Relaxed surfaces of OsHf15O32 (P1)

Miller indices refer to the conventional cell with roughly a = 9.5 Å, b = 8.4 Å, c = 9.5 Å, alpha = 110.7°, beta = 114.0°, gamma = 108.1°. A slab's termination, or an adsorbate's site, needn't be the most stable one. Unless it was free, the lattice is the bulk crystal's, which may come from another functional.

A (-311) slab (60 Hf, 128 O and 4 Os atoms), relaxed in r2SCAN with the first 84 atoms held:
192
Lattice="13.3927 0 0 6.4566 13.0239 0 0 0 26.9383" pbc="T T F"
O 6.178 5.739 11.017
O 12.884 5.769 11.03
O 9.433 12.272 11.026
O 1.708 2.655 11.22
O 4.933 9.15 11.229
O 11.637 9.209 11.24
O 8.389 2.671 11.252
Hf 14.873 4.834 11.543
Hf 8.15 4.853 11.535
Hf 11.39 11.368 11.545
Hf 18.091 11.357 11.553
O 5.137 0.379 11.722
O 11.823 0.357 11.705
O 8.357 6.869 11.714
O 15.05 6.861 11.708
Hf 3.219 1.286 11.815
Hf 9.91 1.256 11.84
Hf 6.419 7.728 11.812
Hf 13.108 7.765 11.81
Hf 13.122 1.916 11.978
Hf 6.4 1.956 11.972
O 4.506 2.838 12.045
Hf 9.657 8.439 11.99
Hf 16.346 8.429 11.972
O 7.741 9.326 12.008
O 11.196 2.825 12.075
O 14.418 9.328 12.067
Hf 11.384 4.841 12.24
Hf 14.615 11.349 12.241
Hf 7.927 11.35 12.242
Os 4.678 4.88 12.295
O 4.451 6.992 12.546
O 1.228 0.521 12.554
O 7.952 0.541 12.597
O 11.145 7.036 12.566
O 16.587 10.432 12.747
O 13.378 3.924 12.754
O 6.575 3.998 12.761
O 9.89 10.446 12.782
O 2.849 4.642 13.106
O 9.44 4.7 13.128
O 6.001 11.191 13.115
O 12.68 11.22 13.13
O 3.381 0.902 13.815
O 13.314 7.417 13.808
O 6.613 7.456 13.818
O 10.154 0.897 13.857
O 12.86 1.649 14.171
O 6.173 1.679 14.184
O 9.398 8.189 14.184
O 16.115 8.183 14.18
O 4.926 5.119 14.394
O 11.614 5.061 14.383
O 8.134 11.606 14.406
O 14.846 11.59 14.374
Hf 8.162 0.745 14.697
Hf 1.439 0.763 14.689
Hf 4.678 7.278 14.699
Hf 11.38 7.267 14.707
O 1.645 2.78 14.868
O 8.339 2.771 14.862
O 4.883 9.314 14.877
O 11.568 9.292 14.859
Hf 13.101 3.639 14.966
Hf 6.396 3.675 14.964
Hf 9.655 10.191 14.994
Hf 16.357 10.22 14.969
Hf 9.635 4.34 15.126
Hf 2.945 4.35 15.144
Hf 6.145 10.89 15.126
Hf 12.867 10.851 15.132
O 7.707 5.238 15.221
O 14.422 5.237 15.162
O 10.942 11.759 15.229
O 17.644 11.773 15.199
Hf 4.673 0.751 15.394
Os 11.359 0.79 15.449
Hf 7.904 7.26 15.395
Hf 14.608 7.261 15.396
O 4.434 2.947 15.72
O 11.133 2.903 15.7
O 14.366 9.456 15.708
O 7.697 9.476 15.751
O 3.178 6.357 15.936
O 6.777 2.527 7.498
O 13.47 2.541 7.512
O 16.71 9.05 7.5
O 10.156 9.183 7.642
O 6.283 9.862 7.945
O 5.04 0.158 8.047
O 11.721 0.199 8.048
O 3.037 3.37 7.96
O 9.745 3.38 7.954
O 8.27 6.715 7.988
O 12.987 9.804 7.956
O 14.956 6.72 8.073
Hf 5.031 2.397 8.389
Hf 11.719 2.413 8.396
Hf 8.302 8.88 8.422
Hf 14.944 8.915 8.375
O 15.104 11.024 8.44
O 5.18 4.515 8.452
O 11.884 4.532 8.486
O 1.364 0.355 8.557
O 8.039 0.371 8.611
O 4.579 6.895 8.63
O 11.306 6.921 8.554
O 8.41 10.973 8.556
Hf 3.22 5.303 8.7
Hf 9.911 5.341 8.655
Hf 6.43 11.799 8.663
Hf 13.114 11.755 8.651
Hf 1.446 2.413 8.932
Hf 8.139 2.42 8.93
Hf 6.488 6.014 8.931
Hf 13.168 6.052 8.943
Hf 4.665 8.946 8.927
Hf 9.723 12.509 8.943
Hf 16.401 12.539 8.946
Os 11.379 8.935 9.078
O 7.944 4.6 9.439
O 14.659 4.599 9.479
O 11.169 11.041 9.454
O 17.862 11.09 9.452
O 3.419 1.45 9.64
O 10.11 1.48 9.677
O 6.697 7.974 9.651
O 13.295 8.028 9.685
O 6.228 2.27 9.974
O 12.918 2.266 9.987
O 9.524 8.551 9.973
O 16.129 8.787 9.986
O 10.12 5.083 10.629
O 6.654 11.597 10.632
O 13.348 11.59 10.633
O 3.491 5.036 10.679
O 16.111 12.261 11.017
O 9.879 6.36 15.93
O 13.126 12.872 15.936
O 19.717 12.953 15.936
O 2.704 0.526 16.312
O 9.511 0.472 16.292
O 12.659 7.004 16.303
O 5.946 7.05 16.321
O 6.624 3.355 16.957
O 13.312 3.394 16.969
O 16.548 9.842 16.962
O 9.87 9.882 16.981
O 2.718 4.141 17.297
O 9.435 4.143 17.293
O 12.637 10.63 17.273
O 5.94 10.668 17.282
O 4.916 1.036 17.488
O 11.609 1.087 17.495
O 8.141 7.534 17.491
O 14.82 7.549 17.511
Hf 4.703 3.172 18.017
Hf 11.399 3.194 18.021
Hf 9.582 6.111 18.007
Hf 16.279 6.099 18.02
Hf 7.965 9.707 17.956
Hf 14.636 9.707 17.991
Hf 12.788 12.585 18.006
Hf 19.482 12.627 17.997
Hf 2.945 0.281 18.275
Hf 9.653 0.302 18.289
Hf 6.187 6.817 18.291
Hf 12.856 6.812 18.273
O 14.719 11.74 18.326
O 7.675 1.095 18.42
O 4.796 5.231 18.35
O 11.488 5.255 18.375
O 10.914 7.633 18.442
O 8 11.732 18.37
O 0.954 1.098 18.472
O 4.206 7.615 18.494
Os 11.145 9.664 18.515
Hf 7.815 3.192 18.55
Hf 14.508 3.194 18.559
Hf 17.744 9.708 18.551
O 10.987 11.912 18.792
O 7.809 5.425 18.91
O 14.51 5.428 18.923
O 17.714 11.956 18.906
O 3.11 2.231 18.998
O 9.808 2.24 19.014
O 6.373 8.768 18.986
O 12.948 8.808 18.982
O 6.074 3.061 19.442
O 12.759 3.08 19.449
O 9.463 9.594 19.36
O 15.984 9.589 19.431

A (20-1) slab (45 Hf, 96 O and 3 Os atoms), relaxed in r2SCAN with the first 68 atoms held:
144
Lattice="8.4446 0 0 1.1982 14.487 0 0 0 29.6844" pbc="T T F"
O 3.71 1.033 12.017
O 8.28 4.728 12.008
O 4.201 8.267 11.997
O 8.87 11.955 12.015
O 2.263 3.118 12.199
Hf 1.918 5.172 12.204
O 2.859 10.343 12.159
Hf 2.506 12.341 12.199
O 6.265 6.188 12.502
O 6.871 13.419 12.502
O 8.269 1.854 12.72
O 8.944 9.068 12.699
Hf 4.202 2.901 13.007
Hf 4.758 10.135 13.01
O 3.83 4.923 13.088
O 4.429 12.143 13.08
O 6.274 3.327 13.207
O 2.394 7.029 13.191
O 6.904 10.537 13.187
O 3.007 14.24 13.188
Hf 4.576 6.766 13.521
Hf 5.186 14.001 13.515
Hf 7.404 5.101 13.955
Hf 8.007 12.347 13.955
O 5.115 1.251 14.24
O 5.716 8.526 14.226
O 1.173 4.854 14.3
O 1.756 12.11 14.301
Hf 7.191 1.722 14.445
O 8.17 6.934 14.38
Hf 7.824 8.946 14.427
O 8.765 14.189 14.387
O 3.222 2.762 14.816
O 3.747 10.013 14.775
O 5.72 5.681 14.959
O 6.302 12.887 14.951
O 0.684 1.509 15.342
Hf 1.653 6.733 15.268
O 1.278 8.745 15.344
Hf 2.245 13.978 15.272
O 7.69 3.575 15.425
O 8.287 10.822 15.424
O 3.729 7.148 15.469
O 4.342 14.429 15.482
Hf 1.463 3.345 15.774
Hf 2.052 10.585 15.759
Os 4.251 1.649 16.142
Hf 4.867 8.919 16.205
O 6.353 1.422 16.494
O 2.578 5.11 16.512
O 7.06 8.675 16.514
O 3.185 12.37 16.505
O 5.01 3.498 16.656
Hf 4.658 5.496 16.696
O 5.613 10.76 16.696
Hf 5.268 12.814 16.701
O 0.578 6.573 16.999
O 1.171 13.83 16.999
O 2.651 2.222 17.196
O 3.175 9.496 17.217
Hf 6.909 3.29 17.507
Hf 7.551 10.543 17.504
O 6.581 5.297 17.576
O 7.18 12.565 17.585
O 4.546 0.183 17.687
O 0.611 3.692 17.684
O 5.159 7.395 17.685
O 1.179 10.969 17.704
O 0.989 0.812 7.797
O 1.594 8.069 7.787
O 3.755 5.692 7.987
O 4.344 12.909 7.996
O 1.232 4.481 8.357
O 1.828 11.717 8.382
Hf 1.635 2.491 8.63
Hf 2.247 9.728 8.644
O 3.763 2.794 8.742
Hf 2.073 6.281 8.752
O 4.345 10.023 8.756
Hf 2.665 13.521 8.767
Hf 4.652 4.715 9.438
Hf 5.251 11.957 9.45
O 5.52 6.629 9.77
O 6.127 13.865 9.752
O 2.439 0.866 9.866
O 6.776 4.501 9.87
O 3.018 8.044 9.857
O 7.377 11.718 9.875
Hf 4.426 1.328 10.068
Hf 5 8.567 10.084
O 0.456 2.457 10.256
O 1.123 9.694 10.316
O 3.048 5.261 10.475
O 3.669 12.553 10.494
O 6.47 1.127 10.607
O 7.067 8.375 10.605
Hf 7.314 6.291 10.797
O 0.961 6.735 10.838
Hf 7.913 13.522 10.788
O 1.535 13.943 10.789
O 4.957 3.143 11.015
O 5.547 10.371 11.022
Hf 7.15 2.972 11.228
Hf 7.752 10.207 11.248
Os 2.07 8.477 11.638
Hf 1.478 1.258 11.688
Hf 7.395 7.218 18.027
Hf 7.967 14.421 18.052
Hf 1.712 5.471 18.486
Hf 2.301 12.702 18.497
O 3.889 5.292 18.71
O 8.555 8.905 18.681
O 4.49 12.542 18.697
O 7.911 1.73 18.88
Hf 1.554 2.14 18.898
Hf 2.118 9.394 18.93
O 1.766 0.067 19.127
O 2.385 7.305 19.138
O 5.797 3.137 19.249
O 6.495 10.366 19.321
O 8.397 5.986 19.48
O 8.98 13.212 19.492
Hf 4.44 7.119 19.623
Hf 5.016 14.372 19.623
O 2.061 3.94 19.846
O 5.816 0.365 19.863
O 6.415 7.614 19.864
O 2.667 11.183 19.865
O 3.325 1.825 19.955
O 3.964 9.056 19.952
Hf 4.188 3.721 20.258
Hf 4.805 10.954 20.288
O 5.672 12.946 20.944
Hf 6.762 2.176 20.969
O 5.138 5.655 20.953
Os 7.249 9.484 21.016
Hf 7.211 5.986 21.064
Hf 7.763 13.221 21.113
O 7.571 4.04 21.37
O 7.984 11.221 21.486
O 5.092 2.778 21.734
O 7.929 7.922 21.759
O 7.225 0.419 21.948
O 5.649 10.244 21.887

A (1-31) slab (60 Hf, 128 O and 4 Os atoms), relaxed in r2SCAN with the first 80 atoms held:
192
Lattice="14.5364 0 0 -6.0934 13.4939 0 0 0 25.85" pbc="T T F"
O -0.377 6.278 10.795
O 6.883 6.28 10.799
O -3.423 13.033 10.8
O 3.869 13.041 10.801
O 13.843 0.632 10.871
O 6.556 0.613 10.977
O 3.509 7.326 10.989
O 10.766 7.325 10.972
Hf 1.597 6.366 11.332
Hf 8.864 6.362 11.326
Hf -1.439 13.125 11.335
Hf 5.842 13.121 11.293
Hf -2.275 5.877 11.424
Hf 4.989 5.862 11.433
Hf -5.321 12.613 11.401
Hf 1.954 12.619 11.412
Hf -1.062 2.697 11.637
Hf 2.819 3.186 11.564
Hf 10.089 3.186 11.56
Hf 7.046 9.931 11.571
Os -0.195 9.994 11.555
Hf 6.223 2.716 11.672
Hf -4.063 9.442 11.655
Hf 3.131 9.438 11.66
O 4.315 1.726 12
O 11.587 1.725 12.002
O 1.241 8.458 12.002
O 8.54 8.461 12.018
O 0.921 2.767 12.177
O 8.2 2.774 12.181
O -2.1 9.494 12.17
O 5.149 9.453 12.173
O 3.138 5.145 12.415
O 10.389 5.151 12.422
O 0.13 11.915 12.408
O 7.367 11.929 12.406
O 2.973 11.208 12.646
O -1.282 4.445 12.663
O 6.01 4.468 12.741
O -4.335 11.201 12.66
O 1.208 0.175 13.109
O 8.489 0.174 13.117
O -1.845 6.897 13.138
O 5.425 6.858 13.214
O 1.012 6.209 13.372
O 8.241 6.196 13.382
O -2.035 12.969 13.369
O 5.264 12.99 13.402
O 6.267 1.84 13.6
O 13.528 1.842 13.604
O 3.221 8.595 13.605
O 10.513 8.604 13.606
O -0.142 9.688 13.675
O 2.874 2.888 13.777
O 10.154 2.889 13.793
O 7.107 9.67 13.782
Hf 0.972 1.924 14.131
Hf 8.241 1.928 14.137
Hf -2.05 8.684 14.097
Hf 5.206 8.688 14.139
Hf 4.37 1.439 14.229
Hf 11.633 1.424 14.238
Hf 1.323 8.175 14.205
Hf 8.599 8.181 14.217
Hf -0.846 5.494 14.375
Os 6.45 5.556 14.36
Hf -0.511 11.754 14.442
Hf -3.896 12.242 14.365
Hf 3.37 12.242 14.369
Hf 2.582 5.005 14.46
Hf 9.775 5 14.464
Hf 6.774 11.772 14.477
O 0.648 4.023 14.823
O 7.886 4.02 14.807
O -2.398 10.781 14.807
O 4.866 10.782 14.805
O 11.794 5.015 14.978
O 4.544 5.056 14.975
O 1.472 11.823 14.981
O 8.751 11.83 14.986
O 5.548 2.282 7.6
O 2.506 9.045 7.577
O 9.794 9.031 7.569
O 12.865 2.225 7.664
O 1.143 1.619 7.898
O 8.454 1.572 7.855
O 3.293 4.141 7.908
O 10.569 4.087 7.901
O 5.395 8.333 7.853
O -1.819 8.361 7.897
O 7.493 10.84 7.901
O 0.21 10.876 7.967
O -0.196 5.033 8.095
O 7.075 4.99 8.096
O -3.251 11.734 8.134
O 4.035 11.737 8.113
Hf 5.235 3.999 8.519
Hf 12.512 4.006 8.536
Hf 2.17 10.74 8.524
Hf 9.436 10.734 8.498
Hf 1.521 3.59 8.593
Hf 8.798 3.56 8.589
Hf -1.552 10.319 8.642
Hf 5.74 10.317 8.594
Hf 6.559 1.05 8.788
Os 13.851 1.074 8.826
Hf 3.509 7.806 8.773
Hf 10.772 7.789 8.78
Hf 2.56 0.306 8.881
Hf 9.879 0.287 8.859
Hf -0.448 7.041 8.883
Hf 6.796 7.034 8.862
O 4.635 0.273 9.248
O -2.374 6.149 9.168
O 4.896 6.158 9.185
O 1.587 7.081 9.247
O 8.848 7.074 9.244
O -5.446 12.932 9.174
O 1.866 12.896 9.199
O 11.922 0.369 9.269
O -0.357 2.897 9.634
O 6.862 2.846 9.688
O -3.468 9.576 9.674
O 3.787 9.591 9.692
O 2.561 2.169 9.838
O 9.768 2.15 9.855
O 6.723 8.887 9.86
O -0.566 8.917 9.957
O 1.814 4.587 10.346
O 9.095 4.586 10.329
O 6.033 11.322 10.346
O -1.26 11.28 10.447
O 11.983 3.906 10.546
O 8.927 10.65 10.534
O 4.733 3.93 10.582
O 1.616 10.622 10.564
O 2.469 0.723 15.242
O 9.747 0.706 15.224
O -0.534 7.486 15.218
O 6.75 7.479 15.216
O 5.38 0.036 15.449
O 2.345 6.795 15.429
O 9.65 6.798 15.407
O 12.703 0.079 15.48
O 1.64 9.23 15.911
O 8.909 9.201 15.927
O 4.671 2.449 15.95
O 11.781 2.513 15.974
O 0.269 1.732 16.11
O 7.62 1.772 16.111
O -2.683 8.526 16.091
O 4.573 8.54 16.102
O 2.575 4.303 16.522
O 6.531 5.261 16.467
O -0.472 11.027 16.514
O 6.788 11.052 16.524
O -3.752 11.934 16.549
O 9.791 4.374 16.553
O -0.758 5.224 16.617
O 3.482 11.988 16.621
Hf 4.608 4.358 16.879
Hf 11.831 4.412 16.923
Hf 1.561 11.087 16.92
Hf 0.644 3.538 16.992
Hf 7.89 3.593 16.991
Hf -2.404 10.309 17
Hf 4.877 10.33 17.018
Hf 8.859 11.114 16.955
Os 12.833 1.225 17.077
Hf 9.175 0.66 17.238
Hf 5.641 1.05 17.195
Hf 6.193 7.385 17.249
Hf 2.628 7.811 17.175
Hf 9.88 7.814 17.172
Hf 1.948 0.589 17.307
Hf -1.071 7.393 17.267
O 4.373 6.378 17.67
O 11.609 6.4 17.689
O 1.271 13.129 17.68
O 11.223 0.607 17.785
O -5.767 12.962 17.82
O 3.924 0.466 17.901
O -1.273 3.011 17.857
O 6.034 3.105 17.902
O 8.135 7.218 17.861
O 0.883 7.254 17.863
O -4.286 9.775 17.928
O 2.963 9.791 17.92
O 1.659 2.344 18.175
O 8.915 2.354 18.189
O -1.389 9.083 18.21
O 5.869 9.085 18.201

A (111) slab (60 Hf, 128 O and 4 Os atoms), relaxed in r2SCAN with the first 80 atoms held:
192
Lattice="14.5328 0 0 6.0402 13.4628 0 0 0 25.8042" pbc="T T F"
O 2.366 0.597 10.845
O 9.706 0.606 10.806
O 12.723 7.341 10.795
O 5.463 7.377 10.817
O 5.811 1.677 10.957
O 13.085 1.688 10.989
O 8.838 8.367 10.96
O 16.114 8.378 10.973
Os 0.429 0.742 11.319
Hf 7.722 0.679 11.335
Hf 3.48 7.412 11.327
Hf 10.749 7.415 11.328
Hf 4.306 0.199 11.421
Hf 11.611 0.195 11.403
Hf 7.351 6.892 11.393
Hf 14.619 6.945 11.446
Hf 6.171 3.749 11.646
Hf 2.282 4.233 11.558
Hf 9.541 4.233 11.559
Hf 5.32 11.004 11.557
Hf 12.552 10.978 11.563
Hf 13.424 3.752 11.653
Hf 9.166 10.475 11.65
Hf 16.434 10.459 11.657
O 15.327 2.738 11.997
O 8.061 2.775 12.017
O 11.075 9.516 12.009
O 18.303 9.532 12.036
O 4.185 3.828 12.17
O 11.446 3.832 12.183
O 7.198 10.527 12.189
O 14.431 10.467 12.24
O 9.215 6.19 12.434
O 16.495 6.19 12.418
O 12.222 12.947 12.413
O 19.56 13.022 12.375
O 6.386 5.496 12.665
O 13.647 5.516 12.68
O 9.415 12.224 12.667
O 16.677 12.219 12.661
O 3.896 1.238 13.131
O 11.17 1.23 13.124
O 6.966 7.931 13.157
O 14.208 7.968 13.151
O 1.074 0.51 13.357
O 8.326 0.524 13.386
O 4.086 7.269 13.37
O 11.352 7.27 13.374
O 6.106 2.911 13.607
O 13.378 2.948 13.628
O 9.129 9.64 13.618
O 16.321 9.631 13.656
O 2.221 3.938 13.772
O 9.497 3.948 13.785
O 5.234 10.711 13.769
O 12.508 10.721 13.801
Hf 4.132 2.986 14.14
Hf 11.396 2.982 14.139
Hf 7.145 9.713 14.147
Os 14.384 9.775 14.131
Hf 15.267 2.463 14.205
Hf 11.034 9.228 14.215
Hf 18.262 9.233 14.233
Hf 8.002 2.516 14.258
Hf 5.935 6.548 14.375
Hf 13.236 6.575 14.369
Hf 8.964 13.266 14.371
Hf 16.238 13.266 14.37
Hf 9.817 6.03 14.469
Hf 17.082 6.046 14.462
Hf 12.847 12.785 14.465
Hf 20.126 12.782 14.458
O 4.458 5.087 14.82
O 11.686 5.103 14.848
O 7.484 11.809 14.828
O 14.75 11.771 14.809
O 15.114 6.097 15.001
O 10.869 12.866 14.995
O 18.141 12.861 14.982
O 7.814 6.038 15.052
O 14.141 3.299 7.627
O 6.831 3.402 7.599
O 9.831 10.075 7.575
O 17.085 10.083 7.577
O 11.171 2.636 7.839
O 14.199 9.379 7.846
O 3.921 2.627 7.855
O 16.337 5.2 7.902
O 6.94 9.357 7.874
O 12.099 11.944 7.936
O 19.366 11.926 7.905
O 8.966 5.118 8.016
O 12.538 6.032 8.087
O 8.289 12.78 8.096
O 15.564 12.765 8.103
O 5.289 5.994 8.153
Hf 14.391 5.055 8.524
Hf 10.143 11.773 8.512
Hf 17.427 11.782 8.513
Hf 3.552 4.618 8.586
Hf 10.782 4.62 8.601
Os 7.066 5.023 8.587
Hf 6.586 11.384 8.621
Hf 13.858 11.35 8.597
Hf 5.804 2.129 8.795
Hf 13.047 2.124 8.784
Hf 8.826 8.828 8.766
Hf 16.101 8.836 8.768
Hf 2.491 1.327 8.884
Hf 9.774 1.336 8.857
Hf 5.559 8.067 8.874
Hf 12.802 8.067 8.855
O 4.382 0.493 9.226
O 11.69 0.473 9.188
O 7.725 1.375 9.231
O 7.444 7.157 9.21
O 14.714 7.201 9.177
O 10.76 8.108 9.229
O 18.034 8.106 9.227
O 14.961 1.335 9.348
O 12.741 3.908 9.677
O 5.476 3.952 9.661
O 8.536 10.622 9.674
O 15.785 10.616 9.697
O 2.571 3.195 9.838
O 9.883 3.18 9.866
O 5.605 9.949 9.86
O 12.874 9.939 9.851
O 3.264 5.632 10.338
O 10.546 5.635 10.349
O 13.608 12.345 10.374
O 6.312 12.373 10.36
O 7.693 4.953 10.539
O 10.682 11.692 10.542
O 17.947 11.69 10.547
O 14.916 4.951 10.553
O 2.631 1.77 15.245
O 9.897 1.765 15.24
O 5.626 8.515 15.233
O 12.961 8.594 15.2
O 14.274 1.092 15.445
O 10.038 7.814 15.439
O 17.305 7.814 15.445
O 7.018 1.102 15.468
O 14.962 3.516 15.936
O 10.694 10.257 15.926
O 17.982 10.262 15.934
O 7.709 3.499 15.974
O 4.79 2.848 16.107
O 12.035 2.849 16.112
O 15.075 9.52 16.068
O 7.789 9.567 16.111
O 12.83 12.08 16.538
O 2.544 5.324 16.556
O 9.719 5.299 16.554
O 13.117 6.287 16.59
O 5.567 12.068 16.553
O 8.883 12.993 16.626
O 16.137 12.976 16.578
O 5.835 6.296 16.67
Os 7.719 5.36 16.9
Hf 15.022 5.381 16.931
Hf 10.787 12.104 16.932
Hf 18.052 12.116 16.925
Hf 4.476 4.649 17.008
Hf 11.7 4.628 17.039
Hf 7.496 11.339 17.047
Hf 14.757 11.321 16.97
Hf 6.746 2.08 17.21
Hf 13.992 2.124 17.192
Hf 9.728 8.811 17.189
Hf 16.994 8.828 17.196
Hf 3.182 1.689 17.281
Hf 10.424 1.675 17.281
Hf 6.176 8.395 17.274
Hf 13.462 8.407 17.265
O 8.02 7.386 17.61
O 5.025 0.693 17.695
O 12.264 0.686 17.684
O 15.301 7.411 17.7
O 11.498 8.273 17.845
O 8.479 1.501 17.901
O 1.22 1.585 17.879
O 13.615 4.109 17.932
O 6.447 4.191 17.884
O 4.213 8.287 17.877
O 9.398 10.804 17.946
O 16.642 10.811 17.922
O 3.57 3.38 18.242
O 10.756 3.367 18.23
O 6.529 10.093 18.243
O 13.783 10.1 18.197
